Relaxed crystal structures

Fe2Al2Si3 (I4/mmm), relaxed in r2SCAN:
{"group": "I4/mmm", "cell": {"a": 2.775, "c": 24.239}, "sites": [["Fe", "4e", 0, 0, 0.4433], ["Al", "4e", 0, 0, 0.2121], ["Si", "2a", 0, 0, 0], ["Si", "4e", 0, 0, 0.11]]}

Fe2Al2Si3 (P63/mmc), relaxed in r2SCAN:
{"group": "P6_3/mmc", "cell": {"a": 7.583, "c": 7.088}, "sites": [["Al", "2a", 0, 0, 0], ["Al", "6h", 0.4708, 0.9416, 0.25], ["Si", "12k", 0.1858, 0.3716, 0.9321], ["Fe", "2d", "1/3", "2/3", 0.75], ["Fe", "6h", 0.1299, 0.2598, 0.25]]}

Fe2Al2Si3 (Im-3m), relaxed in r2SCAN:
{"group": "Im-3m", "cell": {"a": 8.175}, "sites": [["Fe", "12e", 0.3279, 0, 0], ["Al", "12d", 0.25, 0, 0.5], ["Si", "16f", 0.1676, 0.1676, 0.1676], ["Si", "2a", 0, 0, 0]]}

Fe2Al2Si3 (Fmm2), relaxed in r2SCAN:
{"group": "Fmm2", "cell": {"a": 8.13, "b": 8.777, "c": 10.169}, "sites": [["Fe", "8b", 0.25, 0.25, 0], ["Fe", "8c", 0, 0.1645, 0.2034], ["Al", "8d", 0.1584, 0, 0.3725], ["Al", "8d", 0.1936, 0, 0.0959], ["Si", "8b", 0.25, 0.25, 0.2626], ["Si", "8c", 0, 0.1334, 0.5732], ["Si", "8c", 0, 0.1524, 0.9004]]}

Fe2AlSi4 (Fmm2), relaxed in r2SCAN:
{"group": "Fmm2", "cell": {"a": 8.182, "b": 8.62, "c": 9.857}, "sites": [["Fe", "8b", 0.25, 0.25, 0], ["Fe", "8c", 0, 0.1565, 0.1899], ["Al", "8d", 0.1587, 0, 0.3722], ["Si", "8d", 0.2118, 0, 0.1083], ["Si", "8b", 0.25, 0.25, 0.2584], ["Si", "8c", 0, 0.1313, 0.5744], ["Si", "8c", 0, 0.1512, 0.8952]]}

Fe2Al2Si3 (Pc), relaxed in r2SCAN:
{"group": "Pc", "cell": {"a": 12.18, "b": 7.874, "c": 7.89, "beta": 99.14}, "sites": [["Al", "2a", 0, 0.7548, 0.275], ["Al", "2a", 0, 0.7492, 0.7574], ["Al", "2a", 0.0018, 0.9926, 0.5178], ["Al", "2a", -0.0004, 0.5104, 0.512], ["Fe", "2a", 0.0949, 0.7507, 0.0397], ["Fe", "2a", 0.1428, 0.748, 0.551], ["Si", "2a", 0.211, 0.8007, 0.8423], ["Si", "2a", 0.2107, 0.6985, 0.2929], ["Si", "2a", 0.2118, 0.9761, 0.1187], ["Si", "2a", 0.2118, 0.526, 0.0172], ["Fe", "2a", 0.3147, 0.9396, 0.4024], ["Fe", "2a", 0.3147, 0.56, 0.784], ["Si", "2a", 0.4179, 0.7979, 0.8915], ["Si", "2a", 0.4177, 0.7013, 0.3455], ["Si", "2a", 0.4169, 0.9771, 0.164], ["Si", "2a", 0.4172, 0.5228, 0.0727], ["Fe", "2a", 0.4876, 0.7493, 0.6362], ["Fe", "2a", 0.5417, 0.7492, 0.1476], ["Si", "2a", 0.6159, 0.7811, 0.4412], ["Si", "2a", 0.6169, 0.7197, 0.8938], ["Si", "2a", 0.6184, 0.9773, 0.6964], ["Si", "2a", 0.6192, 0.5238, 0.646], ["Fe", "2a", 0.7138, 0.9641, 0.9736], ["Fe", "2a", 0.7198, 0.5305, 0.4195], ["Al", "2a", 0.8276, 0.7749, 0.4812], ["Al", "2a", 0.8401, 0.7375, 0.9752], ["Al", "2a", 0.8326, 0.9996, 0.7396], ["Al", "2a", 0.8336, 0.5043, 0.7081]]}

Fe2Al2Si3 (Cmcm), relaxed in r2SCAN:
{"group": "Cmcm", "cell": {"a": 7.415, "b": 13.031, "c": 7.333}, "sites": [["Si", "4a", 0, 0, 0], ["Si", "4c", 0, 0.4854, 0.25], ["Si", "8g", 0.7232, 0.7636, 0.25], ["Si", "8f", 0, 0.1852, 0.938], ["Al", "16h", 0.2952, 0.9023, 0.9432], ["Fe", "4c", 0, 0.3194, 0.75], ["Fe", "4c", 0, 0.1413, 0.25], ["Fe", "8g", 0.1905, 0.9353, 0.25]]}

Fe2Al2Si3 (C2/m), relaxed in r2SCAN:
{"group": "C2/m", "cell": {"a": 11.181, "b": 3.781, "c": 4.825, "beta": 105.25}, "sites": [["Fe", "4i", 0.9064, 0, 0.0878], ["Si", "2b", 0, 0.5, 0], ["Si", "4i", 0.2996, 0, 0.1713], ["Al", "4i", 0.1219, 0, 0.4357]]}

Fe2Al2Si3 (P42), relaxed in r2SCAN:
{"group": "P4_2", "cell": {"a": 6.03, "c": 5.464}, "sites": [["Fe", "4d", 0.6187, 0.1889, 0], ["Si", "2b", 0.5, 0.5, 0.2535], ["Al", "4d", 0.2936, 0.1103, 0.2462], ["Si", "4d", 0.3137, 0.1221, 0.7577]]}

Fe2Al2Si3 (P-1), relaxed in r2SCAN:
{"group": "P-1", "cell": {"a": 6.068, "b": 6.145, "c": 5.441, "alpha": 87.77, "beta": 91.07, "gamma": 91.3}, "sites": [["Fe", "2i", 0.6372, 0.1766, 0.0075], ["Fe", "2i", 0.8325, 0.6303, 0.4884], ["Al", "2i", 0.4979, 0.4942, 0.249], ["Al", "2i", 0.2903, 0.1077, 0.2532], ["Si", "2i", 0.3134, 0.1269, 0.768], ["Si", "2i", 0.8758, 0.3115, 0.2686], ["Si", "2i", 0.8749, 0.313, 0.7441]]}

Fe2Al2Si3 (P1), relaxed in r2SCAN:
{"group": "P1", "cell": {"a": 6.1, "b": 6.104, "c": 5.441, "alpha": 89.45, "beta": 91.56, "gamma": 89.97}, "sites": [["Fe", "1a", 0.637, 0.175, 0], ["Fe", "1a", 0.3698, 0.8309, 0.9818], ["Fe", "1a", 0.8336, 0.653, 0.4894], ["Fe", "1a", 0.1787, 0.3867, 0.4921], ["Al", "1a", 0.5015, 0.5042, 0.2434], ["Al", "1a", 0.51, 0.5087, 0.7436], ["Al", "1a", 0.2953, 0.12, 0.237], ["Al", "1a", 0.8965, 0.3033, 0.7453], ["Si", "1a", 0.3175, 0.1364, 0.7521], ["Si", "1a", 0.6901, 0.8841, 0.2288], ["Si", "1a", 0.6947, 0.8876, 0.7543], ["Si", "1a", 0.8802, 0.3234, 0.2579], ["Si", "1a", 0.128, 0.7015, 0.2482], ["Si", "1a", 0.1308, 0.6983, 0.7223]]}

Fe2Al2Si3 (P42/n), relaxed in r2SCAN:
{"group": "P4_2/n", "origin": 2, "cell": {"a": 8.526, "c": 5.479}, "sites": [["Fe", "8g", 0.1538, 0.0342, -0.0104], ["Al", "8g", 0.956, 0.1576, 0.252], ["Si", "8g", 0.9651, 0.1553, 0.7643], ["Si", "2a", 0.25, 0.25, 0.25], ["Si", "2b", 0.25, 0.25, 0.75]]}

Fe2Al2Si3 (P-1), relaxed in r2SCAN:
{"group": "P-1", "cell": {"a": 6.044, "b": 6.057, "c": 5.467, "alpha": 88.96, "beta": 93.01, "gamma": 89.79}, "sites": [["Fe", "2i", 0.6231, 0.1862, 0.0155], ["Fe", "2i", 0.813, 0.6211, 0.4951], ["Si", "2i", 0.4934, 0.4982, 0.2502], ["Al", "2i", 0.2963, 0.1143, 0.2421], ["Si", "2i", 0.3161, 0.1234, 0.7578], ["Al", "2i", 0.8939, 0.3007, 0.764], ["Si", "2i", 0.876, 0.3128, 0.2732]]}

Fe2Al2Si3 (P-1), relaxed in r2SCAN:
{"group": "P-1", "cell": {"a": 4.511, "b": 8.456, "c": 4.862, "alpha": 83.06, "beta": 100.51, "gamma": 102.28}, "sites": [["Fe", "2i", 0.3815, 0.1317, 0.3277], ["Fe", "2i", 0.8349, 0.3668, 0.6188], ["Al", "2i", 0.5444, 0.1281, 0.8402], ["Si", "2i", 0.8891, 0.1194, 0.4473], ["Si", "2i", 0.3051, 0.3748, 0.4802], ["Al", "2i", 0.7334, 0.4145, 0.1034], ["Si", "2i", 0.1373, 0.2646, 0.9735]]}

Co2Al2Si3 (P-1), relaxed in r2SCAN:
{"group": "P-1", "cell": {"a": 5.999, "b": 6.074, "c": 5.482, "alpha": 88.04, "beta": 91.13, "gamma": 90.81}, "sites": [["Co", "2i", 0.6302, 0.1786, 0.005], ["Co", "2i", 0.8319, 0.6256, 0.49], ["Al", "2i", 0.4996, 0.4948, 0.2501], ["Al", "2i", 0.3025, 0.0958, 0.2718], ["Si", "2i", 0.326, 0.1118, 0.7419], ["Si", "2i", 0.8959, 0.3283, 0.2312], ["Si", "2i", 0.8904, 0.3203, 0.7677]]}

Co2Al2Si3 (C2/m), relaxed in r2SCAN:
{"group": "C2/m", "cell": {"a": 11.09, "b": 3.766, "c": 4.817, "beta": 105.75}, "sites": [["Co", "4i", 0.9035, 0, 0.091], ["Si", "2b", 0, 0.5, 0], ["Si", "4i", 0.3013, 0, 0.1836], ["Al", "4i", 0.1198, 0, 0.4284]]}

Fe2Al2Si3 (P1), relaxed in r2SCAN:
{"group": "P1", "cell": {"a": 6.059, "b": 6.109, "c": 10.889, "alpha": 88.37, "beta": 92.02, "gamma": 90.51}, "sites": [["Fe", "1a", 0.63, 0.181, 0.006], ["Fe", "1a", 0.3688, 0.8194, 0.9939], ["Fe", "1a", 0.6097, 0.1683, 0.5162], ["Fe", "1a", 0.348, 0.8078, 0.5045], ["Fe", "1a", 0.8068, 0.6206, 0.2565], ["Fe", "1a", 0.1707, 0.3679, 0.2613], ["Fe", "1a", 0.8171, 0.6204, 0.753], ["Fe", "1a", 0.1612, 0.3685, 0.7643], ["Al", "1a", 0.4866, 0.495, 0.1314], ["Si", "1a", 0.4902, 0.493, 0.3817], ["Al", "1a", 0.4818, 0.4863, 0.6315], ["Si", "1a", 0.4957, 0.502, 0.8824], ["Al", "1a", 0.2904, 0.1075, 0.1293], ["Al", "1a", 0.7031, 0.8862, 0.8812], ["Al", "1a", 0.272, 0.0997, 0.6328], ["Al", "1a", 0.6833, 0.8778, 0.3849], ["Si", "1a", 0.3108, 0.1232, 0.8872], ["Si", "1a", 0.68, 0.8729, 0.1249], ["Si", "1a", 0.2997, 0.1173, 0.3897], ["Si", "1a", 0.6698, 0.8673, 0.6269], ["Al", "1a", 0.875, 0.2948, 0.3874], ["Al", "1a", 0.0995, 0.6958, 0.126], ["Si", "1a", 0.8684, 0.3094, 0.1435], ["Si", "1a", 0.1096, 0.6772, 0.371], ["Si", "1a", 0.8621, 0.3016, 0.6419], ["Si", "1a", 0.1168, 0.6854, 0.8718], ["Si", "1a", 0.8718, 0.308, 0.8804], ["Si", "1a", 0.1054, 0.6817, 0.633]]}

Fe2Al2Si3 (C2/m), relaxed in r2SCAN:
{"group": "C2/m", "cell": {"a": 12.4, "b": 3.803, "c": 9.546, "beta": 122.24}, "sites": [["Fe", "4i", 0.0894, 0, 0.3555], ["Fe", "4i", 0.3059, 0, 0.9355], ["Al", "4i", 0.1168, 0, 0.6355], ["Al", "4i", 0.4574, 0, 0.8356], ["Si", "4i", 0.1096, 0, 0.8919], ["Si", "4i", 0.198, 0, 0.204], ["Si", "4i", 0.3185, 0, 0.5046]]}
